Relaxed structures: C2/m NbAs2(10-1) on Pa-3 PdSb2(110)

2 cells of NbAs2(10-1) on 1 of PdSb2(110), with [010] along [001]; the film is strained by +4.8% and −4.6% in the plane and +0.2% along its normal. The learned potential PET-MAD placed the film on the substrate, for up to three pairs of terminations. DFT then relaxed up to 6 Å on each side of the interface, with the rest of the substrate held and the rest of the film rigid, and the same atoms of each slab alone.

The interface (32 As, 16 Nb, 12 Pd and 24 Sb atoms), relaxed in r2SCAN+rVV10:
84
Lattice="6.4948 0 0 0 9.185 0 0 0 40.96" pbc="T T F"
Sb 5.562 7.727 6.605
Sb 2.937 0.08 6.766
Sb 1.048 3.631 7.872
Sb 5.732 1.179 7.977
Pd 3.31 2.295 8.099
Pd 3.325 7.045 8.062
Sb 0.78 6.939 8.886
Sb 4.112 4.688 8.966
Pd 0.043 4.621 10.19
Pd 6.472 0.016 10.285
Sb 2.37 1.169 10.261
Sb 4.066 8.078 10.34
Sb 2.484 4.607 11.315
Sb 5.674 2.357 11.371
Pd 3.247 2.296 12.54
Sb 5.674 5.728 12.54
Pd 3.247 6.889 12.54
Sb 0.821 8.05 12.54
Sb 4.068 0 13.675
Sb 0.821 2.296 13.701
Sb 4.081 3.435 14.835
Pd 0.001 4.612 14.835
Sb 2.431 5.726 14.839
Pd 6.47 9.183 14.847
Sb 2.382 9.116 15.928
Sb 5.708 6.885 16.047
Sb 5.585 1.151 17.131
Pd 3.181 2.289 17.061
Sb 0.74 3.474 17.119
Pd 3.25 6.843 17.137
Sb 3.974 4.546 18.403
Sb 0.853 6.884 18.425
Sb 2.33 0.793 19.066
Pd 6.459 4.567 19.37
Sb 4.2 7.899 19.39
Pd 6.385 0.192 19.584
As 6.329 2.432 20.743
As 3.079 2.458 20.877
As 3.077 6.316 21.323
As 6.348 6.192 21.382
Nb 1.451 4.245 21.937
Nb 4.707 4.293 21.863
Nb 1.449 1.164 22.497
Nb 4.74 1.181 22.486
As 3.096 8.25 22.896
As 6.335 8.289 22.893
As 3.103 2.968 23.665
As 6.332 2.986 23.653
As 1.476 5.539 24.316
As 4.716 5.523 24.309
As 1.467 0.243 24.99
As 4.724 0.241 24.981
Nb 3.095 7.368 25.472
Nb 6.341 7.36 25.475
Nb 3.095 4.228 26.055
Nb 6.342 4.228 26.055
As 1.47 2.139 26.584
As 4.718 2.139 26.584
As 1.471 6.059 27.232
As 4.719 6.059 27.232
As 3.094 8.637 27.96
As 6.341 8.637 27.96
As 3.093 3.368 28.601
As 6.34 3.368 28.601
Nb 1.472 1.284 29.134
Nb 4.719 1.284 29.134
Nb 1.47 7.311 29.719
Nb 4.718 7.311 29.719
As 3.095 5.233 30.201
As 6.342 5.233 30.201
As 3.096 9.129 30.862
As 6.343 9.129 30.862
As 1.47 2.535 31.505
As 4.718 2.535 31.505
As 1.47 6.468 32.366
As 4.717 6.468 32.366
Nb 3.093 4.314 32.7
Nb 6.34 4.314 32.7
Nb 3.095 1.222 33.217
Nb 6.342 1.222 33.217
As 1.47 8.418 33.887
As 4.718 8.418 33.887
As 1.471 3.034 34.392
As 4.718 3.034 34.392

The slab of Pa-3 PdSb2(110) alone (12 Pd and 24 Sb atoms), relaxed in r2SCAN+rVV10:
36
Lattice="6.4948 0 0 0 9.185 0 0 0 25.92" pbc="T T F"
Sb 5.562 7.727 6.549
Sb 2.937 0.08 6.71
Sb 1.048 3.631 7.817
Sb 5.732 1.179 7.922
Pd 3.31 2.295 8.043
Pd 3.325 7.045 8.006
Sb 0.78 6.939 8.831
Sb 4.112 4.688 8.911
Pd 0.043 4.621 10.134
Pd 6.472 0.016 10.229
Sb 2.37 1.169 10.205
Sb 4.066 8.078 10.285
Sb 5.674 2.357 11.315
Sb 2.484 4.607 11.259
Pd 3.247 2.296 12.484
Sb 5.674 5.728 12.484
Pd 3.247 6.889 12.484
Sb 0.821 8.05 12.484
Sb 4.068 0 13.619
Sb 0.821 2.296 13.645
Sb 4.085 3.449 14.78
Pd 0.021 4.604 14.767
Sb 2.457 5.741 14.776
Pd 6.482 9.165 14.795
Sb 2.395 9.169 15.922
Sb 5.775 6.86 16.056
Pd 3.204 2.317 17.046
Sb 0.799 3.449 17.014
Sb 5.625 1.147 17.068
Pd 3.28 6.874 17.054
Sb 3.872 4.566 18.407
Sb 0.964 6.788 18.42
Pd 6.375 4.542 19.113
Sb 4.115 8.349 19.091
Pd 0.09 9.142 19.171
Sb 2.291 1.324 19.393

The strained slab of C2/m NbAs2(10-1) alone (32 As and 16 Nb atoms), relaxed in r2SCAN+rVV10:
48
Lattice="6.4948 0 0 0 9.185 0 0 0 26.88" pbc="T T F"
As 3.116 2.394 6.628
As 6.364 2.394 6.628
As 3.116 6.199 7.203
As 6.364 6.198 7.203
Nb 1.492 4.264 7.773
Nb 4.74 4.264 7.773
Nb 1.493 1.171 8.338
Nb 4.74 1.171 8.338
As 3.116 8.21 8.681
As 6.364 8.21 8.681
As 3.116 2.982 9.502
As 6.363 2.982 9.502
As 1.491 5.517 10.169
As 4.738 5.517 10.169
As 1.491 0.259 10.839
As 4.738 0.259 10.839
Nb 3.114 7.375 11.3
Nb 6.362 7.375 11.3
Nb 3.114 4.233 11.9
Nb 6.361 4.233 11.9
As 1.49 2.144 12.429
As 4.737 2.144 12.429
As 1.491 6.065 13.077
As 4.738 6.065 13.077
As 3.113 8.643 13.805
As 6.361 8.643 13.805
As 3.112 3.373 14.446
As 6.36 3.373 14.446
Nb 1.491 1.289 14.979
Nb 4.739 1.289 14.979
Nb 1.49 7.317 15.563
Nb 4.737 7.317 15.563
As 3.114 5.238 16.046
As 6.362 5.238 16.046
As 3.115 9.134 16.707
As 6.362 9.134 16.707
As 1.49 2.541 17.35
As 4.737 2.541 17.35
As 1.489 6.473 18.211
As 4.737 6.473 18.211
Nb 3.112 4.319 18.544
Nb 6.36 4.319 18.544
Nb 3.114 1.228 19.062
Nb 6.362 1.228 19.062
As 1.49 8.423 19.732
As 4.737 8.423 19.732
As 1.49 3.04 20.237
As 4.738 3.04 20.237

The interface (32 As, 16 Nb, 12 Pd and 24 Sb atoms), relaxed in r2SCAN+rVV10:
84
Lattice="6.4948 0 0 0 9.185 0 0 0 43.2" pbc="T T F"
Sb 5.524 7.77 7.573
Sb 0.857 3.512 8.6
Sb 5.535 1.199 8.839
Pd 3.189 2.413 8.91
Pd 3.329 7.104 8.86
Sb 4.113 4.747 9.671
Sb 0.802 6.965 9.685
Pd 0.008 4.651 10.928
Sb 2.36 1.177 11.004
Pd 6.478 0.045 11.083
Sb 4.081 8.11 11.112
Sb 2.476 4.612 12.044
Sb 5.673 2.391 12.133
Pd 3.247 2.296 13.296
Sb 5.674 5.728 13.296
Pd 3.247 6.889 13.296
Sb 0.821 8.05 13.296
Sb 4.068 0 14.431
Sb 0.821 2.296 14.457
Pd 0 0 15.592
Sb 4.068 3.432 15.592
Pd 0 4.593 15.592
Sb 2.426 5.753 15.592
Sb 2.424 0.048 16.74
Sb 5.651 6.885 16.659
Pd 3.284 6.916 17.788
Pd 3.278 2.311 17.947
Sb 0.871 3.494 17.864
Sb 5.719 1.184 17.969
Sb 0.866 7.027 18.905
Sb 4.236 4.47 19.281
Pd 0.275 4.773 20.097
Sb 4.159 8.031 20.082
Sb 2.428 1.115 20.226
Pd 0.05 9.167 20.213
Sb 2.507 5.761 21.184
As 0.918 3.309 22.024
As 4.304 3.311 22.027
As 0.939 8.712 22.515
As 4.214 8.695 22.739
Nb 2.618 1.547 23.141
Nb 5.873 1.46 23.203
Nb 2.638 4.562 23.773
Nb 5.884 4.557 23.786
As 0.976 6.673 24.134
As 4.264 6.667 24.199
As 1.003 2.756 24.925
As 4.254 2.76 24.914
As 2.639 0.222 25.581
As 5.884 0.225 25.596
As 2.627 5.525 26.26
As 5.889 5.514 26.258
Nb 1.011 7.586 26.742
Nb 4.255 7.579 26.757
Nb 1.011 1.528 27.331
Nb 4.258 1.528 27.331
As 2.634 3.618 27.86
As 5.882 3.618 27.86
As 2.635 8.882 28.508
As 5.882 8.882 28.508
As 1.01 6.304 29.236
As 4.258 6.304 29.236
As 1.009 2.389 29.877
As 4.257 2.389 29.877
Nb 2.635 4.473 30.41
Nb 5.883 4.473 30.41
Nb 2.634 7.63 30.995
Nb 5.881 7.63 30.995
As 1.011 0.524 31.477
As 4.259 0.524 31.477
As 1.012 5.813 32.138
As 4.259 5.813 32.138
As 2.634 3.221 32.781
As 5.882 3.221 32.781
As 2.634 8.474 33.642
As 5.881 8.474 33.642
Nb 1.009 1.443 33.976
Nb 4.257 1.443 33.976
Nb 1.011 4.534 34.493
Nb 4.259 4.534 34.493
As 2.634 6.524 35.163
As 5.882 6.524 35.163
As 2.635 2.722 35.668
As 5.882 2.722 35.668

The slab of Pa-3 PdSb2(110) alone (12 Pd and 24 Sb atoms), relaxed in r2SCAN+rVV10:
36
Lattice="6.4948 0 0 0 9.185 0 0 0 26.88" pbc="T T F"
Sb 5.524 7.77 6.577
Sb 0.857 3.512 7.604
Sb 5.535 1.199 7.843
Pd 3.189 2.413 7.914
Pd 3.329 7.104 7.864
Sb 4.113 4.747 8.675
Sb 0.802 6.965 8.689
Pd 0.008 4.651 9.932
Sb 2.36 1.177 10.008
Pd 6.478 0.045 10.087
Sb 4.081 8.11 10.116
Sb 2.476 4.612 11.048
Sb 5.673 2.391 11.137
Pd 3.247 2.296 12.3
Sb 5.674 5.728 12.3
Pd 3.247 6.889 12.3
Sb 0.821 8.05 12.3
Sb 4.068 0 13.435
Sb 0.821 2.296 13.461
Pd 0 0 14.597
Sb 4.068 3.432 14.597
Pd 0 4.593 14.597
Sb 2.426 5.753 14.597
Sb 2.418 9.129 15.739
Sb 5.755 6.888 15.852
Pd 3.235 2.265 16.825
Sb 0.831 3.353 16.775
Sb 5.606 1.117 16.912
Pd 3.277 6.886 16.938
Sb 4.081 4.555 18.134
Sb 0.921 6.776 18.208
Pd 0.107 4.408 19.012
Pd 0.039 9.112 18.99
Sb 2.379 1.145 19.099
Sb 4.19 8.017 19.222
Sb 2.347 3.786 20.294

The interface (32 As, 16 Nb, 12 Pd and 24 Sb atoms), relaxed in r2SCAN+rVV10:
84
Lattice="6.4948 0 0 0 9.185 0 0 0 40.32" pbc="T T F"
Sb 4.124 3.426 6.511
Sb 2.329 5.694 6.567
Pd 6.419 4.656 6.728
Pd 0.186 0.031 6.751
Sb 5.53 7.008 7.437
Sb 2.709 9.177 7.391
Sb 5.715 1.158 8.827
Pd 3.298 2.26 8.8
Sb 0.918 3.454 8.771
Pd 3.195 6.923 8.802
Sb 0.716 6.918 9.795
Sb 4.075 4.617 9.873
Pd 0.007 4.61 11.039
Sb 2.425 1.13 11.057
Sb 4.06 8.014 11.066
Pd 6.487 9.169 11.084
Sb 5.674 2.296 12.193
Sb 2.426 4.593 12.219
Pd 3.247 2.296 13.354
Sb 5.674 5.728 13.354
Pd 3.247 6.889 13.354
Sb 0.821 8.05 13.354
Sb 4.059 0.008 14.462
Sb 0.811 2.37 14.51
Pd 0.003 0.001 15.587
Sb 4.063 3.474 15.614
Sb 2.401 5.783 15.617
Pd 6.489 4.67 15.747
Sb 2.377 9.17 16.786
Sb 5.727 7.008 16.973
Sb 5.584 1.32 17.639
Pd 3.164 2.248 17.923
Pd 3.222 6.966 17.886
Sb 0.797 3.486 18.207
Sb 3.981 4.644 18.84
Sb 0.96 7.161 19.321
As 5.714 0.986 20.246
As 2.552 1.144 20.186
As 5.917 5.01 20.683
As 2.483 4.854 21.041
Nb 0.84 2.866 21.311
Nb 4.115 2.924 21.355
Nb 0.889 8.937 21.837
Nb 4.107 9.04 21.978
As 2.557 6.938 22.41
As 5.699 6.901 22.371
As 2.486 1.609 23.071
As 5.745 1.6 23.084
As 4.114 4.129 23.776
As 0.855 4.154 23.775
As 0.853 8.041 24.406
As 4.122 8.052 24.449
Nb 2.487 5.98 24.938
Nb 5.73 5.977 24.934
Nb 2.486 2.841 25.509
Nb 5.734 2.841 25.509
As 0.862 0.752 26.038
As 4.109 0.752 26.038
As 0.863 4.673 26.686
As 4.11 4.673 26.686
As 2.485 7.25 27.414
As 5.733 7.25 27.414
As 2.485 1.981 28.055
As 5.732 1.981 28.055
Nb 0.863 9.082 28.588
Nb 4.111 9.082 28.588
Nb 0.862 5.925 29.173
Nb 4.109 5.925 29.173
As 2.487 3.846 29.655
As 5.734 3.846 29.655
As 2.487 7.742 30.316
As 5.735 7.742 30.316
As 0.862 1.148 30.959
As 4.109 1.148 30.959
As 0.861 5.081 31.82
As 4.109 5.081 31.82
Nb 2.485 2.927 32.154
Nb 5.732 2.927 32.154
Nb 2.486 9.021 32.671
Nb 5.734 9.021 32.671
As 0.862 7.031 33.341
As 4.109 7.031 33.341
As 0.862 1.647 33.846
As 4.11 1.647 33.846

The slab of Pa-3 PdSb2(110) alone (12 Pd and 24 Sb atoms), relaxed in r2SCAN+rVV10:
36
Lattice="6.4948 0 0 0 9.185 0 0 0 25.92" pbc="T T F"
Sb 4.124 3.426 6.568
Sb 2.329 5.694 6.624
Pd 0.186 0.031 6.808
Pd 6.419 4.656 6.785
Sb 2.709 9.177 7.448
Sb 5.53 7.008 7.494
Sb 0.918 3.454 8.828
Sb 5.715 1.158 8.884
Pd 3.298 2.26 8.857
Pd 3.195 6.923 8.858
Sb 4.075 4.617 9.93
Sb 0.716 6.918 9.852
Sb 2.425 1.13 11.114
Pd 0.007 4.61 11.096
Sb 4.06 8.014 11.123
Pd 6.487 9.169 11.141
Sb 5.674 2.296 12.25
Sb 2.426 4.593 12.275
Pd 3.247 2.296 13.411
Sb 5.674 5.728 13.411
Pd 3.247 6.889 13.411
Sb 0.821 8.05 13.411
Sb 0.823 2.26 14.543
Sb 3.993 9.184 14.642
Sb 2.452 5.685 15.608
Pd 6.436 0.006 15.744
Sb 4.154 3.43 15.684
Pd 0.038 4.58 15.665
Sb 5.702 6.825 17.026
Sb 2.343 9.092 16.967
Pd 3.132 2.321 17.83
Pd 3.167 6.74 17.887
Sb 5.38 0.974 18
Sb 0.701 3.442 17.989
Sb 3.438 4.518 19.212
Sb 0.904 6.084 19.354
